Relaxed structures from a DFT study of Be on In's site at the In core of the 90° Shockley partial in InP (F-43m)

They can include metastable forms and reference structures, such as a clean host or a free molecule. Learned potentials proposed many of the starting structures, and made any amorphous part.

The defect in the dipole's cell (BeIn287P288, charge -1), relaxed in r2SCAN:
576
Lattice="20.4103 -20.5032 0.021 22.9027 20.5032 -0.0398 0 0 16.707" pbc="T T T"
P 11.413 -10.667 0.023
P 18.672 -10.679 0.008
In 21.086 -9.828 0.004
P 21.133 -7.267 0.007
In 23.544 -6.404 0.001
In 30.699 -6.436 0.013
P 30.767 -3.881 -0.006
P 37.69 -3.915 -0.006
P 16.477 -3.841 -0.003
P 23.686 -3.844 -0.002
In 18.925 -2.988 0.002
P 36.879 2.935 -0.004
P 22.064 2.987 -0.01
P 15.004 3.109 0.002
In 39.288 3.844 -0.024
In 10.286 3.94 -0.002
In 17.384 3.909 0.007
In 24.488 3.862 -0.016
P 17.442 6.449 0.006
P 24.598 6.42 -0.01
P 31.879 6.358 0.029
In 34.303 7.245 -0.006
In 12.663 7.272 -0.009
In 19.836 7.291 -0.005
In 27.022 7.265 -0.007
P 12.652 9.805 -0.013
P 19.844 9.84 -0.001
P 27.053 9.83 -0.012
In 15.048 10.643 0.028
In 22.242 10.701 -0.013
In 29.472 10.687 -0.001
P 22.193 13.257 -0.019
P 29.438 13.255 -0.021
In 17.391 14.045 -0.009
In 24.598 14.114 -0.026
In 19.636 17.502 -0.031
In 31.876 3.771 0.091
P 15.008 13.183 0.072
In 33.164 -3.055 0.235
In 14.53 0.6 0.218
P 33.915 -0.617 0.845
In 12.058 0.603 1.551
P 35.998 -0.597 1.795
In 12.668 -6.316 2.04
P 12.757 -3.733 1.953
P 30.02 -0.493 1.987
In 25.369 0.439 1.992
In 40.885 0.442 2.039
In 6.739 3.915 2.049
In 9.062 7.302 2.047
In 23.236 17.518 2.043
P 22.901 20.069 2.01
P 17.632 -17.511 2.093
In 20.039 -16.655 2.089
P 19.917 -14.098 2.091
P 27.084 -14.048 2.07
In 15.024 -13.272 2.101
In 22.32 -13.245 2.086
P 15.033 -10.687 2.097
P 22.287 -10.688 2.087
P 29.451 -10.668 2.081
In 31.863 -9.884 2.09
In 10.208 -9.759 2.111
In 17.459 -9.828 2.098
In 24.688 -9.831 2.082
P 31.85 -7.353 2.086
P 17.512 -7.258 2.103
P 24.72 -7.276 2.085
P 10.221 -7.165 2.094
In 19.94 -6.408 2.096
In 27.12 -6.423 2.08
P 27.22 -3.868 2.071
P 5.234 -3.812 2.101
P 20.089 -3.846 2.103
In 36.52 -3.098 2.099
In 22.518 -2.973 2.084
In 29.618 -3.031 2.076
In 7.652 -2.909 2.119
In 15.281 -2.933 2.068
P 15.891 -0.44 2.126
P 22.92 -0.431 2.062
In 4.804 0.437 2.113
In 18.269 0.429 2.111
P 4.391 2.979 2.069
P 11.434 3.048 2.051
P 18.507 2.984 2.091
P 25.702 2.988 2.06
In 35.546 3.705 2.088
In 28.166 3.816 2.063
In 20.903 3.857 2.086
In 13.797 3.959 2.067
P 35.505 6.315 2.07
P 21.005 6.414 2.085
P 28.24 6.39 2.075
P 13.848 6.486 2.092
In 30.676 7.239 2.121
In 16.255 7.277 2.097
In 23.409 7.282 2.082
P 16.25 9.817 2.111
P 23.438 9.842 2.079
P 30.701 9.826 2.088
In 18.641 10.677 2.089
In 25.849 10.7 2.077
P 18.59 13.226 2.087
P 25.815 13.263 2.068
In 20.977 14.096 2.071
In 28.23 14.129 2.074
P 20.851 16.649 2.054
In 34.232 -6.516 2.206
P 7.263 -0.361 2.178
P 33.033 2.874 2.227
P 34.17 -3.988 2.355
In 32.355 0.385 2.608
P 12.336 -0.435 3.9
In 28.822 0.418 4.033
In 37.142 0.415 3.992
P 30.641 -4.063 4.148
In 11.627 -2.899 4.101
P 3.556 -0.447 4.147
P 26.425 -0.442 4.133
P 39.633 -0.434 4.077
In 1.146 0.432 4.144
P 14.928 2.976 4.133
P 7.874 3.108 4.143
In 39.29 3.834 4.138
In 10.258 3.955 4.139
P 10.259 6.491 4.129
P 24.443 16.65 4.138
In 19.652 17.531 4.137
P 21.228 -17.521 4.182
In 23.62 -16.658 4.182
P 16.279 -14.103 4.183
P 23.506 -14.105 4.178
In 18.697 -13.251 4.179
In 25.895 -13.242 4.177
P 11.412 -10.673 4.193
P 18.678 -10.687 4.18
P 25.855 -10.695 4.177
In 28.249 -9.86 4.173
In 13.828 -9.775 4.177
In 21.091 -9.834 4.178
P 21.137 -7.274 4.179
P 28.25 -7.325 4.173
P 13.855 -7.187 4.163
In 30.664 -6.579 4.178
In 16.305 -6.371 4.188
In 23.546 -6.412 4.175
In 9.023 -6.234 4.19
P 23.68 -3.855 4.17
P 37.712 -3.89 4.196
P 16.423 -3.804 4.201
P 9.056 -3.622 4.191
In 3.941 -2.992 4.177
In 18.892 -2.97 4.186
In 26.089 -2.99 4.161
P 19.338 -0.436 4.243
In 14.727 0.406 4.217
In 21.773 0.435 4.181
P 29.353 2.943 4.175
P 22.082 2.985 4.169
P 36.862 2.967 4.16
In 17.318 3.839 4.171
In 24.505 3.853 4.154
P 17.412 6.394 4.183
P 24.614 6.418 4.162
P 31.874 6.353 4.23
In 34.304 7.234 4.161
In 12.657 7.302 4.177
In 19.809 7.257 4.173
In 27.037 7.278 4.16
P 12.646 9.835 4.174
P 19.829 9.811 4.173
P 27.078 9.85 4.16
In 15.056 10.629 4.206
In 22.225 10.682 4.167
In 29.5 10.731 4.169
P 15.029 13.162 4.248
P 22.175 13.238 4.161
P 29.507 13.316 4.154
In 17.395 14.063 4.181
In 24.577 14.095 4.154
In 31.858 3.764 4.311
In 32.937 -3.108 4.435
In 8.357 0.591 4.353
P 32.246 -0.634 5.076
In 10.825 0.593 5.657
P 30.17 -0.637 5.941
P 36.145 -0.482 6.144
In 29.584 -3.127 6.226
In 40.851 0.431 6.168
In 25.336 0.454 6.25
P 11.435 3.035 6.185
In 28.132 3.85 6.239
In 13.822 3.866 6.231
P 13.839 6.417 6.243
In 9.061 7.292 6.225
In 23.405 7.267 6.25
In 25.845 10.681 6.248
P 25.802 13.242 6.24
In 20.972 14.098 6.248
In 28.214 14.104 6.235
P 20.843 16.653 6.231
In 23.229 17.522 6.228
P 22.885 20.073 6.198
P 17.608 -17.518 6.272
In 20.018 -16.663 6.272
P 19.904 -14.104 6.272
P 27.083 -14.065 6.275
In 22.31 -13.252 6.271
In 15.066 -13.228 6.272
P 15.048 -10.655 6.263
P 22.278 -10.694 6.271
P 29.451 -10.672 6.262
In 31.857 -9.864 6.286
In 10.21 -9.763 6.281
In 17.474 -9.819 6.266
In 24.68 -9.84 6.271
P 17.524 -7.256 6.263
P 24.707 -7.286 6.269
P 31.848 -7.331 6.289
P 10.22 -7.169 6.28
In 27.11 -6.453 6.269
In 19.949 -6.408 6.266
In 12.661 -6.304 6.272
P 20.095 -3.85 6.264
P 27.187 -3.902 6.261
P 5.203 -3.845 6.256
P 12.729 -3.716 6.284
In 22.522 -2.981 6.26
In 36.505 -3.023 6.266
In 7.607 -2.915 6.263
In 15.236 -2.921 6.311
P 6.998 -0.422 6.308
P 22.921 -0.44 6.271
In 4.627 0.426 6.275
In 18.113 0.433 6.322
P 4.376 2.982 6.254
P 18.482 2.976 6.263
P 25.683 2.999 6.254
In 20.891 3.842 6.253
In 35.635 3.835 6.277
In 6.742 3.892 6.255
P 20.998 6.402 6.259
P 28.23 6.414 6.256
P 35.553 6.403 6.252
In 16.235 7.255 6.271
In 30.665 7.263 6.297
P 16.244 9.799 6.292
P 23.433 9.827 6.253
P 30.697 9.842 6.264
In 18.636 10.659 6.262
P 18.592 13.207 6.261
In 34.24 -6.51 6.35
P 34.188 -3.976 6.444
P 15.652 -0.384 6.439
P 33.215 2.936 6.403
In 33.815 0.438 6.794
P 10.532 -0.441 8.029
In 29.111 0.426 8.167
In 37.351 0.389 8.207
P 13.884 -7.22 8.341
P 30.769 -3.882 8.349
P 37.689 -3.917 8.347
In 26.095 -2.963 8.341
In 11.253 -2.905 8.27
P 26.613 -0.436 8.264
P 39.758 -0.447 8.294
In 21.739 0.437 8.344
P 36.878 2.934 8.35
P 7.929 2.996 8.32
P 22.061 2.985 8.349
P 29.389 2.972 8.303
P 14.996 3.099 8.344
In 39.286 3.843 8.331
In 10.277 3.92 8.256
In 24.486 3.86 8.341
P 24.596 6.417 8.345
P 10.254 6.456 8.304
In 34.304 7.246 8.344
In 12.657 7.263 8.323
In 19.831 7.285 8.349
In 27.021 7.262 8.349
P 12.65 9.798 8.336
P 27.051 9.826 8.343
In 22.236 10.693 8.342
P 22.183 13.248 8.337
P 29.436 13.25 8.333
In 17.389 14.043 8.344
In 24.586 14.102 8.33
P 24.46 16.658 8.316
In 19.635 17.501 8.323
P 21.224 -17.521 8.362
In 23.616 -16.658 8.364
P 16.277 -14.095 8.365
P 23.512 -14.101 8.36
In 18.694 -13.243 8.362
In 25.902 -13.232 8.366
P 11.413 -10.667 8.371
P 18.671 -10.679 8.36
P 25.877 -10.68 8.361
In 13.835 -9.798 8.358
In 21.085 -9.828 8.358
In 28.277 -9.834 8.357
P 21.133 -7.267 8.359
P 28.3 -7.283 8.358
In 8.939 -6.353 8.371
In 16.328 -6.401 8.357
In 23.544 -6.404 8.356
In 30.699 -6.437 8.37
P 8.832 -3.79 8.38
P 16.473 -3.844 8.357
P 23.686 -3.844 8.352
In 3.964 -2.985 8.354
In 18.921 -2.99 8.36
P 19.324 -0.451 8.375
P 3.547 -0.446 8.399
In 1.124 0.429 8.359
In 8.155 0.43 8.409
In 31.876 3.77 8.444
In 17.375 3.901 8.353
P 17.437 6.442 8.36
P 31.879 6.358 8.382
P 19.839 9.834 8.354
In 15.045 10.639 8.377
In 29.471 10.684 8.355
P 15.006 13.18 8.425
In 33.166 -3.057 8.59
In 14.543 0.589 8.565
P 33.918 -0.618 9.198
In 12.018 0.644 9.762
P 35.999 -0.602 10.146
P 12.732 -3.69 10.307
P 30.023 -0.495 10.339
In 25.37 0.44 10.348
P 11.437 3.067 10.336
P 19.91 -14.097 10.448
P 27.094 -14.111 10.443
In 22.313 -13.244 10.446
P 15.032 -10.688 10.449
P 22.283 -10.688 10.443
P 29.453 -10.707 10.441
In 31.858 -9.9 10.442
In 24.683 -9.827 10.442
P 31.847 -7.367 10.44
P 24.719 -7.274 10.441
P 10.229 -7.177 10.446
In 27.12 -6.424 10.438
In 12.662 -6.284 10.396
P 27.221 -3.869 10.426
In 22.518 -2.973 10.437
In 29.619 -3.032 10.431
In 15.266 -2.947 10.425
P 22.921 -0.432 10.422
In 40.86 0.439 10.411
P 4.399 2.971 10.421
P 18.49 2.979 10.445
P 25.701 2.988 10.416
In 35.544 3.704 10.441
In 6.782 3.84 10.428
In 28.166 3.816 10.417
In 20.891 3.852 10.441
In 13.799 3.969 10.401
P 35.504 6.313 10.421
P 20.999 6.409 10.439
P 28.24 6.389 10.43
P 13.84 6.491 10.435
In 9.066 7.255 10.404
In 16.249 7.276 10.448
In 23.404 7.279 10.436
P 23.436 9.839 10.433
P 30.702 9.824 10.443
In 18.636 10.673 10.444
In 25.848 10.699 10.43
P 18.584 13.221 10.442
P 25.816 13.262 10.421
In 20.971 14.091 10.427
In 28.23 14.134 10.423
P 20.841 16.644 10.411
In 23.226 17.513 10.402
P 22.867 20.061 10.405
P 17.624 -17.512 10.452
In 20.029 -16.653 10.451
In 15.022 -13.273 10.454
In 10.212 -9.768 10.463
In 17.458 -9.83 10.451
P 17.513 -7.261 10.458
In 19.94 -6.41 10.45
P 5.229 -3.806 10.455
P 20.09 -3.849 10.457
In 36.518 -3.105 10.453
In 7.634 -2.866 10.512
P 15.837 -0.448 10.517
In 4.779 0.422 10.456
In 18.228 0.426 10.49
In 30.677 7.237 10.474
P 16.245 9.814 10.463
In 34.227 -6.524 10.559
P 33.033 2.873 10.58
P 34.167 -3.995 10.71
P 7.261 -0.309 10.682
In 32.358 0.383 10.961
P 12.086 -0.353 12.261
P 39.612 -0.441 12.445
In 28.825 0.418 12.385
In 37.127 0.414 12.352
In 10.234 3.803 12.437
P 21.235 -17.519 12.536
In 23.631 -16.664 12.53
P 16.275 -14.105 12.536
P 23.507 -14.11 12.532
In 18.691 -13.251 12.534
In 25.898 -13.254 12.522
P 11.415 -10.68 12.545
P 18.674 -10.689 12.534
P 25.855 -10.706 12.528
In 28.252 -9.875 12.524
In 13.827 -9.774 12.527
In 21.087 -9.835 12.532
P 21.137 -7.276 12.532
P 28.25 -7.337 12.526
P 13.857 -7.183 12.507
In 30.662 -6.586 12.531
In 16.308 -6.374 12.543
In 23.543 -6.409 12.527
In 9.024 -6.266 12.537
P 30.64 -4.069 12.502
P 23.681 -3.853 12.522
P 9.062 -3.665 12.526
In 3.94 -2.987 12.53
In 18.892 -2.974 12.539
In 26.089 -2.989 12.513
In 11.593 -2.883 12.463
P 3.568 -0.444 12.521
P 26.43 -0.442 12.485
In 1.155 0.435 12.513
In 21.765 0.434 12.535
Be 7.675 0.706 12.518
P 7.882 2.831 12.501
P 29.354 2.943 12.528
P 14.897 2.981 12.485
P 22.076 2.984 12.522
P 36.856 2.966 12.515
In 17.304 3.832 12.525
In 39.284 3.833 12.495
In 24.501 3.853 12.507
P 10.233 6.368 12.486
P 17.403 6.389 12.535
P 24.612 6.417 12.516
In 34.306 7.229 12.515
In 12.62 7.253 12.521
In 19.803 7.253 12.526
In 27.034 7.277 12.513
P 12.626 9.795 12.526
P 19.827 9.808 12.527
P 27.076 9.85 12.513
In 22.224 10.681 12.521
In 29.498 10.729 12.522
P 22.177 13.237 12.515
P 29.503 13.313 12.505
In 17.384 14.052 12.535
In 24.579 14.095 12.507
P 24.445 16.65 12.493
In 19.643 17.526 12.494
P 37.704 -3.9 12.553
P 16.424 -3.808 12.554
P 19.327 -0.438 12.602
In 14.597 0.419 12.554
P 31.874 6.351 12.583
In 15.037 10.607 12.558
P 15.018 13.144 12.602
In 31.858 3.762 12.664
In 32.935 -3.111 12.789
P 32.245 -0.636 13.43
P 30.168 -0.64 14.294
P 7.271 -0.296 14.377
In 11.34 0.628 14.436
In 7.648 -2.859 14.547
P 36.136 -0.485 14.503
In 40.851 0.431 14.524
P 17.611 -17.517 14.624
In 20.023 -16.664 14.623
P 19.902 -14.104 14.625
P 27.095 -14.098 14.606
In 22.307 -13.253 14.62
In 15.064 -13.23 14.625
P 15.048 -10.658 14.612
P 22.276 -10.695 14.623
P 29.455 -10.698 14.61
In 31.855 -9.875 14.637
In 10.214 -9.775 14.635
In 17.474 -9.821 14.621
In 24.675 -9.835 14.613
P 17.526 -7.259 14.616
P 24.705 -7.283 14.618
P 31.845 -7.341 14.642
P 10.227 -7.183 14.628
In 27.109 -6.453 14.616
In 19.95 -6.41 14.619
In 12.665 -6.312 14.617
P 20.098 -3.854 14.615
P 27.186 -3.903 14.612
P 5.242 -3.801 14.604
P 12.736 -3.717 14.619
In 29.583 -3.129 14.578
In 22.524 -2.982 14.613
In 36.501 -3.026 14.621
P 22.929 -0.442 14.616
In 4.784 0.432 14.571
In 25.341 0.455 14.6
P 4.406 2.978 14.596
P 18.472 2.977 14.616
P 25.684 3 14.605
P 11.436 3.118 14.582
In 20.886 3.842 14.605
In 35.632 3.834 14.633
In 6.783 3.857 14.558
In 13.865 3.908 14.6
In 28.132 3.85 14.591
P 13.835 6.444 14.602
P 20.999 6.404 14.612
P 28.23 6.415 14.609
P 35.551 6.402 14.608
In 9.069 7.262 14.57
In 16.24 7.263 14.625
In 23.407 7.272 14.603
P 16.243 9.804 14.645
P 23.44 9.835 14.606
P 30.697 9.841 14.617
In 18.637 10.661 14.615
In 25.852 10.696 14.601
P 18.593 13.209 14.614
P 25.821 13.262 14.592
In 20.974 14.1 14.601
In 28.236 14.135 14.587
P 20.845 16.655 14.585
In 23.233 17.525 14.581
P 22.888 20.073 14.557
In 34.237 -6.516 14.703
In 15.242 -2.917 14.661
In 18.078 0.436 14.664
In 30.666 7.261 14.65
P 34.184 -3.982 14.799
P 15.595 -0.367 14.762
P 33.212 2.935 14.757
In 33.808 0.437 15.152
P 10.538 -0.494 16.528
In 29.112 0.426 16.52
In 11.284 -2.984 16.635
P 26.614 -0.436 16.616
P 39.755 -0.447 16.647
In 37.349 0.39 16.562
P 21.239 -17.523 16.706
In 23.63 -16.66 16.702
P 16.278 -14.094 16.718
P 23.516 -14.103 16.704
In 18.695 -13.243 16.716
In 25.901 -13.224 16.685
P 25.877 -10.674 16.696
In 13.838 -9.806 16.708
In 28.277 -9.829 16.695
P 28.299 -7.279 16.703
P 13.889 -7.23 16.685
In 8.941 -6.358 16.709
In 16.329 -6.4 16.707
P 8.839 -3.791 16.683
In 3.988 -2.971 16.705
In 26.095 -2.963 16.693
P 19.332 -0.45 16.695
P 3.655 -0.421 16.696
In 1.197 0.431 16.676
In 21.746 0.439 16.683
In 8.16 0.489 16.654
P 7.929 3.037 16.678
P 29.389 2.971 16.655
P 10.259 6.47 16.671
P 24.48 16.672 16.665
